Relaxed crystal structures

Cs3NaAu (Cmcm), relaxed in r2SCAN+rVV10:
{"group": "Cmcm", "cell": {"a": 4.737, "b": 27.326, "c": 10.081}, "sites": [["Cs", "4c", 0, 0.2289, 0.25], ["Cs", "8f", 0, 0.0996, 0.5061], ["Na", "4c", 0, 0.5123, 0.25], ["Au", "4c", 0, 0.6238, 0.25]]}

NiAuIn3 (P3m1), relaxed in r2SCAN+rVV10:
{"group": "P3m1", "cell": {"a": 4.529, "c": 5.489}, "sites": [["In", "1a", 0, 0, 0], ["Ni", "1b", "1/3", "2/3", 0.1017], ["In", "1b", "1/3", "2/3", 0.5868], ["Au", "1c", "2/3", "1/3", 0.7884], ["In", "1c", "2/3", "1/3", 0.2939]]}

PdAuTl3 (P3m1), relaxed in r2SCAN+rVV10:
{"group": "P3m1", "cell": {"a": 4.841, "c": 5.722}, "sites": [["Tl", "1a", 0, 0, 0], ["Pd", "1b", "1/3", "2/3", 0.1245], ["Tl", "1b", "1/3", "2/3", 0.6169], ["Au", "1c", "2/3", "1/3", 0.8152], ["Tl", "1c", "2/3", "1/3", 0.3201]]}

NiAuBi3 (P63mc), relaxed in r2SCAN+rVV10:
{"group": "P6_3mc", "cell": {"a": 4.601, "c": 13.308}, "sites": [["Bi", "2a", 0, 0, 0.25], ["Ni", "2b", "1/3", "2/3", 0.1536], ["Au", "2b", "1/3", "2/3", 0.3543], ["Bi", "2b", "1/3", "2/3", 0.5962], ["Bi", "2b", "1/3", "2/3", 0.9464]]}

NiAuBi3 (P21/m), relaxed in r2SCAN+rVV10:
{"group": "P2_1/m", "cell": {"a": 7.746, "b": 4.021, "c": 7.911, "beta": 98.03}, "sites": [["Ni", "2e", 0.073, 0.25, 0.0843], ["Au", "2e", 0.3936, 0.25, 0.7132], ["Bi", "2e", 0.0184, 0.25, 0.715], ["Bi", "2e", 0.3481, 0.25, 0.3382], ["Bi", "2e", 0.7194, 0.25, 0.0208]]}

NiAuPb3 (P21/m), relaxed in r2SCAN:
{"group": "P2_1/m", "cell": {"a": 7.638, "b": 4.254, "c": 7.449, "beta": 94.04}, "sites": [["Ni", "2e", 0.0734, 0.25, 0.0761], ["Au", "2e", 0.4148, 0.25, 0.7399], ["Pb", "2e", 0.0183, 0.25, 0.7038], ["Pb", "2e", 0.3379, 0.25, 0.352], ["Pb", "2e", 0.7166, 0.25, 0.0262]]}

CuAuTe3 (P3m1), relaxed in r2SCAN+rVV10:
{"group": "P3m1", "cell": {"a": 4.049, "c": 9.104}, "sites": [["Te", "1a", 0, 0, 0], ["Au", "1b", "1/3", "2/3", 0.1739], ["Te", "1c", "2/3", "1/3", 0.3364], ["Cu", "1c", "2/3", "1/3", 0.6088], ["Te", "1b", "1/3", "2/3", 0.7143]]}

PdAuBi3 (P21/m), relaxed in r2SCAN+rVV10:
{"group": "P2_1/m", "cell": {"a": 7.951, "b": 4.388, "c": 7.501, "beta": 100.98}, "sites": [["Au", "2e", 0.0446, 0.25, 0.116], ["Pd", "2e", 0.417, 0.25, 0.7299], ["Bi", "2e", 0.0554, 0.25, 0.6709], ["Bi", "2e", 0.3815, 0.25, 0.3507], ["Bi", "2e", 0.6703, 0.25, 0.0608]]}

PdAuBi3 (Pm), relaxed in r2SCAN+rVV10:
{"group": "Pm", "cell": {"a": 7.799, "b": 4.2, "c": 7.762, "beta": 96.18}, "sites": [["Au", "1a", 0.06, 0, 0.115], ["Pd", "1a", 0.398, 0, 0.724], ["Bi", "1a", 0.0347, 0, 0.6839], ["Bi", "1a", 0.3634, 0, 0.3617], ["Bi", "1a", 0.6824, 0, 0.0093], ["Pd", "1b", 0.9205, 0.5, 0.8956], ["Au", "1b", 0.5857, 0.5, 0.2634], ["Bi", "1b", 0.9521, 0.5, 0.3297], ["Bi", "1b", 0.6217, 0.5, 0.6523], ["Bi", "1b", 0.2925, 0.5, 0.9454]]}

PdAuBi3 (Pm), relaxed in r2SCAN+rVV10:
{"group": "Pm", "cell": {"a": 7.78, "b": 8.514, "c": 7.719, "beta": 95.69}, "sites": [["Au", "1a", 0.062, 0, 0.113], ["Pd", "1a", 0.3939, 0, 0.7187], ["Bi", "1a", 0.0302, 0, 0.6697], ["Bi", "1a", 0.3685, 0, 0.3548], ["Bi", "1a", 0.6808, 0, 0.0022], ["Pd", "1b", 0.0657, 0.5, 0.0853], ["Au", "1b", 0.3898, 0.5, 0.7077], ["Bi", "1b", 0.0166, 0.5, 0.6911], ["Bi", "1b", 0.354, 0.5, 0.3313], ["Bi", "1b", 0.698, 0.5, 0.0168], ["Pd", "2c", 0.916, 0.2403, 0.8899], ["Au", "2c", 0.5895, 0.2508, 0.2617], ["Bi", "2c", 0.9588, 0.2645, 0.3048], ["Bi", "2c", 0.6218, 0.2452, 0.6455], ["Bi", "2c", 0.2851, 0.2467, 0.945]]}

MnAuBi3 (P21/m), relaxed in r2SCAN:
{"group": "P2_1/m", "cell": {"a": 8.153, "b": 4.541, "c": 7.499, "beta": 100.58}, "sites": [["Au", "2e", 0.0163, 0.25, 0.1114], ["Mn", "2e", 0.4508, 0.25, 0.7161], ["Bi", "2e", 0.0739, 0.25, 0.68], ["Bi", "2e", 0.347, 0.25, 0.3379], ["Bi", "2e", 0.6557, 0.25, 0.0882]]}

PdAuSb3 (Pm), relaxed in r2SCAN:
{"group": "Pm", "cell": {"a": 7.71, "b": 4.18, "c": 7.511, "beta": 102.86}, "sites": [["Au", "1a", 0.06, 0, 0.115], ["Pd", "1a", 0.4112, 0, 0.7083], ["Sb", "1a", 0.0443, 0, 0.6616], ["Sb", "1a", 0.3943, 0, 0.3433], ["Sb", "1a", 0.695, 0, 0.0222], ["Pd", "1b", 0.9499, 0.5, 0.8592], ["Au", "1b", 0.6031, 0.5, 0.2524], ["Sb", "1b", 0.9737, 0.5, 0.3256], ["Sb", "1b", 0.6185, 0.5, 0.6409], ["Sb", "1b", 0.3082, 0.5, 0.9075]]}

CuAuBi3 (P21/m), relaxed in r2SCAN+rVV10:
{"group": "P2_1/m", "cell": {"a": 7.838, "b": 4.19, "c": 7.616, "beta": 96.66}, "sites": [["Au", "2e", 0.0673, 0.25, 0.1207], ["Cu", "2e", 0.4183, 0.25, 0.7354], ["Bi", "2e", 0.069, 0.25, 0.6645], ["Bi", "2e", 0.3831, 0.25, 0.3564], ["Bi", "2e", 0.6845, 0.25, 0.0397]]}

LaAuPb3 (I4mm), relaxed in r2SCAN:
{"group": "I4mm", "cell": {"a": 5.412, "c": 10.3}, "sites": [["La", "2a", 0, 0, 0], ["Au", "2a", 0, 0, 0.6716], ["Pb", "2a", 0, 0, 0.4049], ["Pb", "4b", 0, 0.5, 0.249]]}

PdAuBi3 (P21/m), relaxed in r2SCAN:
{"group": "P2_1/m", "cell": {"a": 7.878, "b": 4.318, "c": 15.268, "beta": 95.74}, "sites": [["Pd", "2e", 0.0806, 0.25, 0.0493], ["Pd", "2e", 0.4002, 0.25, 0.8692], ["Bi", "2e", 0.0375, 0.25, 0.851], ["Bi", "2e", 0.3842, 0.25, 0.1672], ["Bi", "2e", 0.6974, 0.25, 0.0142], ["Au", "2e", 0.0637, 0.25, 0.5611], ["Au", "2e", 0.4141, 0.25, 0.3629], ["Bi", "2e", 0.0499, 0.25, 0.33], ["Bi", "2e", 0.3689, 0.25, 0.6846], ["Bi", "2e", 0.6951, 0.25, 0.5206]]}

PdAuBi3 (Pm), relaxed in r2SCAN+rVV10:
{"group": "Pm", "cell": {"a": 7.809, "b": 4.254, "c": 15.366, "beta": 96.59}, "sites": [["Au", "1a", 0.055, 0, 0.56], ["Pd", "1a", 0.4075, 0, 0.3623], ["Bi", "1a", 0.05, 0, 0.331], ["Bi", "1a", 0.3656, 0, 0.6827], ["Bi", "1a", 0.681, 0, 0.5116], ["Au", "1b", 0.9324, 0.5, 0.4426], ["Au", "1b", 0.5873, 0.5, 0.6351], ["Bi", "1b", 0.9552, 0.5, 0.6697], ["Bi", "1b", 0.6206, 0.5, 0.3237], ["Bi", "1b", 0.3089, 0.5, 0.4713], ["Pd", "1a", 0.0766, 0, 0.0504], ["Pd", "1a", 0.3994, 0, 0.866], ["Bi", "1a", 0.0364, 0, 0.8468], ["Bi", "1a", 0.3665, 0, 0.1765], ["Bi", "1a", 0.6995, 0, 0.008], ["Pd", "1b", 0.9208, 0.5, 0.9484], ["Au", "1b", 0.5987, 0.5, 0.1329], ["Bi", "1b", 0.9721, 0.5, 0.1514], ["Bi", "1b", 0.6169, 0.5, 0.8291], ["Bi", "1b", 0.2964, 0.5, 0.9784]]}
